Relaxed crystal structures

Sc5Se7 (C2/m), relaxed in r2SCAN:
{"group": "C2/m", "cell": {"a": 12.625, "b": 3.744, "c": 11.637, "beta": 104.16}, "sites": [["Sc", "2a", 0, 0, 0], ["Sc", "4i", 0.1128, 0, 0.4232], ["Sc", "4i", 0.3, 0, 0.1846], ["Se", "2d", 0, 0.5, 0.5], ["Se", "4i", 0.0392, 0, 0.7854], ["Se", "4i", 0.2587, 0, 0.6457], ["Se", "4i", 0.3416, 0, 0.9499]]}

ScMg2Pt (Cmcm), relaxed in r2SCAN:
{"group": "Cmcm", "cell": {"a": 4.086, "b": 9.454, "c": 8.251}, "sites": [["Sc", "4c", 0, 0.0558, 0.25], ["Mg", "8f", 0, 0.3503, 0.0589], ["Pt", "4c", 0, 0.7512, 0.25]]}

ScMg2Ag (Cmcm), relaxed in r2SCAN:
{"group": "Cmcm", "cell": {"a": 3.532, "b": 10.852, "c": 8.827}, "sites": [["Sc", "4c", 0, 0.0503, 0.25], ["Mg", "8f", 0, 0.3636, 0.0416], ["Ag", "4c", 0, 0.7601, 0.25]]}

Sc5GeS5 (C2/m), relaxed in r2SCAN:
{"group": "C2/m", "cell": {"a": 11.766, "b": 5.256, "c": 7.439, "beta": 108.43}, "sites": [["Sc", "2a", 0, 0, 0], ["Sc", "4i", 0.3348, 0, 0.6619], ["Sc", "4i", 0.3386, 0, 0.1763], ["Ge", "2b", 0, 0.5, 0], ["S", "2d", 0, 0.5, 0.5], ["S", "4i", 0.1699, 0, 0.3329], ["S", "4i", 0.1718, 0, 0.8407]]}
